Relaxed point defects in Cu3PS4 (Pmn21)

Each is one defect in a periodic cell, named by the atoms that it adds and removes. Nearby atoms may have rearranged, and its site needn't be the most stable one. Unless it was free, the lattice is the bulk crystal's, which may come from another functional.

One interstitial H atom (Cu24HP8S32, charge +1), loosely relaxed in r2SCAN:
65
Lattice="7.2196 6.2912 -6.0382 7.2196 -6.2912 -6.0382 -7.2196 6.2912 -6.0382" pbc="T T T"
S 7.305 5.108 -16.009
Cu 9.141 4.219 -14.986
Cu 5.421 4.3 -14.997
S 3.628 1.149 -13.002
S 10.837 1.135 -12.988
S 3.601 7.444 -12.991
S 7.239 0.837 -12.791
S 1.722 4.235 -12.77
S 1.725 10.519 -12.751
S 5.529 4.213 -12.736
S 8.946 4.219 -12.739
Cu 1.773 2.063 -12.054
P 0.01 5.205 -12.059
P 0.019 11.492 -12.061
Cu 5.471 2.046 -12.015
Cu 9.003 2.056 -12.009
P 7.24 5.182 -12.027
Cu 3.624 5.37 -12.045
Cu 1.781 8.359 -11.996
S 7.242 -1.121 -9.979
S 0.003 5.176 -9.979
S 7.252 5.183 -9.958
S 3.649 -0.823 -9.779
S 10.836 -0.814 -9.76
S -1.973 2.121 -9.751
S 2.118 2.231 -9.836
S 3.649 5.479 -9.774
S 5.384 2.118 -9.742
S 9.087 2.104 -9.741
S -1.89 8.412 -9.722
S 1.924 8.373 -9.736
H 1.158 1.431 -9.228
Cu 5.423 -2.049 -8.986
Cu 9.07 -2.04 -8.995
Cu 7.235 0.939 -9.002
P 3.781 1.065 -8.996
P 10.772 1.128 -9.032
Cu -1.819 4.275 -8.975
Cu 1.846 4.342 -8.977
Cu 5.424 4.291 -8.964
Cu 9.078 4.262 -8.971
Cu 0.006 7.247 -9.022
P -3.595 7.417 -9.041
P 3.628 7.407 -9.026
Cu -0.625 0.567 -8.841
S 3.639 1.135 -6.945
S 7.219 -5.436 -6.726
S 5.526 -2.069 -6.725
S -0.014 0.839 -6.718
S 7.224 0.851 -6.736
S -1.689 4.22 -6.724
S 1.722 4.219 -6.727
S 5.53 4.227 -6.71
Cu 5.438 -4.224 -5.97
Cu 3.627 -0.936 -5.984
Cu 1.783 2.061 -5.984
P 0.014 5.2 -6.017
Cu -3.584 5.366 -6.02
Cu 3.618 5.358 -5.988
Cu -1.792 2.084 -5.95
Cu 5.456 2.07 -5.936
S 3.628 -0.809 -3.723
S -1.888 2.092 -3.693
S 1.915 2.094 -3.712
Cu 0.013 0.969 -2.968

One interstitial H atom (Cu24HP8S32, charge -1), loosely relaxed in r2SCAN:
65
Lattice="7.2196 6.2912 -6.0382 7.2196 -6.2912 -6.0382 -7.2196 6.2912 -6.0382" pbc="T T T"
S 7.243 5.101 -16.032
Cu 5.386 4.294 -15.003
Cu 9.125 4.292 -15.02
S 3.645 1.11 -12.985
S 10.825 1.127 -13.01
S 3.607 7.415 -13
S 7.218 0.823 -12.79
S 1.713 4.244 -12.801
S 5.518 4.2 -12.752
S 8.931 4.2 -12.763
S 1.718 10.509 -12.771
Cu 1.807 2.014 -12.168
P 0.01 5.232 -12.07
P 7.228 5.179 -12.057
Cu 5.46 2.043 -11.957
Cu 8.988 2.042 -12.02
Cu 3.607 5.339 -12.033
Cu 1.792 8.359 -12.009
H 0.126 2.867 -10.545
S 7.245 -1.169 -10.002
S 1.272 2.332 -9.996
S 7.225 5.152 -9.985
S -0.081 5.342 -10.001
S 10.829 -0.826 -9.788
S 3.6 5.425 -9.758
S 3.696 -0.849 -9.732
S 5.444 2.045 -9.703
S -1.968 2.057 -9.744
S 9.091 2.075 -9.75
S -1.925 8.42 -9.727
S 1.932 8.404 -9.748
P 3.611 1.173 -9.053
P 3.614 7.377 -9.053
Cu 5.43 -2.082 -8.982
Cu 9.076 -2.048 -9.013
Cu -0.088 0.813 -8.971
Cu 7.268 0.891 -9.031
P 10.78 1.106 -9.045
Cu -1.816 4.229 -9.006
Cu 5.398 4.21 -8.996
Cu 9.052 4.241 -8.992
Cu 1.749 4.344 -9.015
P -3.603 7.391 -9.035
Cu 0.008 7.361 -9.009
S 3.691 1.078 -6.924
S 7.187 -5.492 -6.802
S 7.237 0.861 -6.771
S 1.719 4.194 -6.759
S 5.543 -2.093 -6.723
S 0.032 0.824 -6.746
S -1.692 4.199 -6.742
S 5.515 4.186 -6.727
Cu 5.438 -4.257 -5.977
Cu 3.632 -0.972 -5.99
Cu -1.76 2.037 -5.991
Cu 1.863 2.037 -6.003
P 0.018 5.171 -6.037
P 7.217 5.177 -6.036
Cu 3.613 5.342 -6.024
Cu 5.464 2.043 -5.937
Cu -3.592 5.346 -5.95
S 3.614 -0.841 -3.722
S -1.902 2.054 -3.727
S 1.912 2.075 -3.72
Cu 0.001 0.938 -3.027

One interstitial H atom (Cu24HP8S32, atomic moments summing to 0.7 μB), loosely relaxed in r2SCAN:
65
Lattice="7.2196 6.2912 -6.0382 7.2196 -6.2912 -6.0382 -7.2196 6.2912 -6.0382" pbc="T T T"
S 7.315 5.092 -16.016
Cu 5.426 4.318 -14.978
Cu 9.183 4.262 -14.986
S 10.836 1.138 -12.992
S 3.596 1.164 -12.973
S 3.608 7.444 -12.996
S 7.216 0.841 -12.773
S 1.728 4.285 -12.808
S 5.527 4.207 -12.723
S 8.955 4.212 -12.737
S 1.738 10.532 -12.744
Cu 1.66 2.096 -12.177
P 0.02 5.239 -12.058
P 0.011 11.48 -12.069
Cu 5.443 2.045 -11.956
Cu 8.994 2.047 -12.013
P 7.246 5.169 -12.024
Cu 3.625 5.376 -12.02
Cu 1.8 8.379 -11.988
S 7.267 -1.136 -9.985
S 1.813 2.416 -10.009
S 7.235 5.144 -9.957
S -0.047 5.297 -9.991
S 10.854 -0.807 -9.778
S -1.943 2.109 -9.753
S 3.742 -0.896 -9.734
S 5.407 2.055 -9.696
S 9.101 2.101 -9.743
S 3.627 5.461 -9.748
S -1.899 8.432 -9.69
S 1.944 8.397 -9.73
H 1.035 1.543 -9.291
Cu 5.497 -2.106 -8.96
Cu 9.095 -2.041 -9.022
Cu 7.262 0.917 -9.009
P 3.719 1.047 -8.961
P 10.788 1.132 -9.039
Cu 5.396 4.212 -8.972
Cu -1.787 4.253 -8.987
Cu 9.074 4.261 -8.961
Cu 1.767 4.393 -8.971
Cu 0.021 7.329 -8.993
P -3.592 7.411 -9.011
P 3.636 7.398 -9.032
Cu -0.607 0.547 -8.838
S 3.716 1.083 -6.861
S 7.172 -5.478 -6.793
S 5.551 -2.077 -6.709
S 0.021 0.823 -6.718
S 7.248 0.876 -6.748
S -1.685 4.216 -6.726
S 1.72 4.21 -6.738
S 5.529 4.194 -6.705
Cu 5.449 -4.235 -5.968
Cu 1.857 2.044 -6
Cu -1.769 2.057 -5.974
P 0.019 5.193 -6.019
Cu 3.621 5.349 -6.014
Cu -3.562 5.39 -5.959
Cu 3.647 -0.969 -5.944
Cu 5.493 2.055 -5.891
S 3.636 -0.822 -3.685
S -1.875 2.06 -3.715
S 1.924 2.083 -3.716
Cu 0.021 0.94 -3.022
